Relaxed structures: Ag6TaNbTe8

In Ag6TaNbTe8, one Ag atom in 12 (site 1 of 3) was replaced by Mn, Ni or Pb. All runs used one cell of 32 atoms, in which the atoms and the lattice relaxed.

Ag6TaNbTe8 (P-4m2), relaxed in r2SCAN (VASP):
{"group": "P-4m2", "cell": {"a": 9.093, "c": 6.429}, "sites": [["Ag", "1a", 0, 0, 0], ["Ag", "1b", 0.5, 0.5, 0], ["Ag", "4i", 0.2491, 0.2491, 0.5], ["Nb", "1d", 0, 0, 0.5], ["Ta", "1c", 0.5, 0.5, 0.5], ["Te", "4j", 0, 0.2422, 0.7427], ["Te", "4k", 0.2583, 0.5, 0.2588]]}

Ag6TaNbTe8 (P-4m2), relaxed in PBEsol (VASP):
{"group": "P-4m2", "cell": {"a": 8.91, "c": 6.3}, "sites": [["Ag", "1a", 0, 0, 0], ["Ag", "1b", 0.5, 0.5, 0], ["Ag", "4i", 0.2494, 0.2494, 0.5], ["Nb", "1d", 0, 0, 0.5], ["Ta", "1c", 0.5, 0.5, 0.5], ["Te", "4j", 0, 0.2468, 0.7471], ["Te", "4k", 0.2534, 0.5, 0.2537]]}

Mn substituting for Ag (site 1 of 3) in Ag6TaNbTe8 (P-4m2), 1 in 12, spin-polarized, relaxed in r2SCAN (VASP):
{"group": "I-42m", "cell": {"a": 12.85, "c": 12.799}, "sites": [["Ag", "2b", 0, 0, 0.5], ["Ag", "4c", 0, 0.5, 0], ["Ag", "16j", 0, 0.2486, 0.246], ["Mn", "2a", 0, 0, 0], ["Nb", "4e", 0, 0, 0.248], ["Ta", "4d", 0, 0.5, 0.25], ["Te", "8i", 0.1205, 0.1205, 0.8786], ["Te", "8i", 0.1209, 0.1209, 0.3694], ["Te", "16j", 0.1197, 0.3773, 0.6294]]}

Mn substituting for Ag (site 1 of 3) in Ag6TaNbTe8 (P-4m2), 1 in 12, spin-polarized, relaxed in PBEsol (VASP):
{"group": "I-42m", "cell": {"a": 12.583, "c": 12.466}, "sites": [["Ag", "2b", 0, 0, 0.5], ["Ag", "4c", 0, 0.5, 0], ["Ag", "16j", 0.0012, 0.2485, 0.7553], ["Mn", "2a", 0, 0, 0], ["Nb", "4e", 0, 0, 0.245], ["Ta", "4d", 0, 0.5, 0.25], ["Te", "8i", 0.1226, 0.1226, 0.8846], ["Te", "8i", 0.1228, 0.1228, 0.3703], ["Te", "16j", 0.1224, 0.3743, 0.6266]]}

Ni substituting for Ag (site 1 of 3) in Ag6TaNbTe8 (P-4m2), 1 in 12, spin-polarized, relaxed in r2SCAN (VASP):
{"group": "I-42m", "cell": {"a": 12.832, "c": 12.592}, "sites": [["Ag", "2b", 0, 0, 0.5], ["Ag", "4c", 0, 0.5, 0], ["Ag", "16j", 0.0025, 0.2468, 0.7587], ["Nb", "4e", 0, 0, 0.243], ["Ni", "2a", 0, 0, 0], ["Ta", "4d", 0, 0.5, 0.25], ["Te", "8i", 0.1159, 0.1159, 0.89], ["Te", "8i", 0.1209, 0.1209, 0.367], ["Te", "16j", 0.1198, 0.3755, 0.6292]]}

Ni substituting for Ag (site 1 of 3) in Ag6TaNbTe8 (P-4m2), 1 in 12, spin-polarized, relaxed in PBEsol (VASP) (doubtful):
{"group": "I-42m", "cell": {"a": 12.553, "c": 12.347}, "sites": [["Ag", "2b", 0, 0, 0.5], ["Ag", "4c", 0, 0.5, 0], ["Ag", "16j", 0.0039, 0.2471, 0.758], ["Nb", "4e", 0, 0, 0.2423], ["Ni", "2a", 0, 0, 0], ["Ta", "4d", 0, 0.5, 0.25], ["Te", "8i", 0.1181, 0.1181, 0.8929], ["Te", "8i", 0.1232, 0.1232, 0.3693], ["Te", "16j", 0.1231, 0.3736, 0.6266]]}

Pb substituting for Ag (site 1 of 3) in Ag6TaNbTe8 (P-4m2), 1 in 12, spin-polarized, relaxed in r2SCAN (VASP):
{"group": "I-42m", "cell": {"a": 12.775, "c": 13.765}, "sites": [["Ag", "2b", 0, 0, 0.5], ["Ag", "4c", 0, 0.5, 0], ["Ag", "16j", 0.009, 0.2523, 0.2628], ["Nb", "4e", 0, 0, 0.2784], ["Pb", "2a", 0, 0, 0], ["Ta", "4d", 0, 0.5, 0.25], ["Te", "8i", 0.1179, 0.1179, 0.843], ["Te", "8i", 0.1259, 0.1259, 0.384], ["Te", "16j", 0.1162, 0.3787, 0.1325]]}

Pb substituting for Ag (site 1 of 3) in Ag6TaNbTe8 (P-4m2), 1 in 12, spin-polarized, relaxed in PBEsol (VASP):
{"group": "I-42m", "cell": {"a": 12.506, "c": 13.489}, "sites": [["Ag", "2b", 0, 0, 0.5], ["Ag", "4c", 0, 0.5, 0], ["Ag", "16j", 0.0098, 0.2532, 0.2631], ["Nb", "4e", 0, 0, 0.2778], ["Pb", "2a", 0, 0, 0], ["Ta", "4d", 0, 0.5, 0.25], ["Te", "8i", 0.121, 0.121, 0.8425], ["Te", "8i", 0.1281, 0.1281, 0.3858], ["Te", "16j", 0.1184, 0.3765, 0.1292]]}
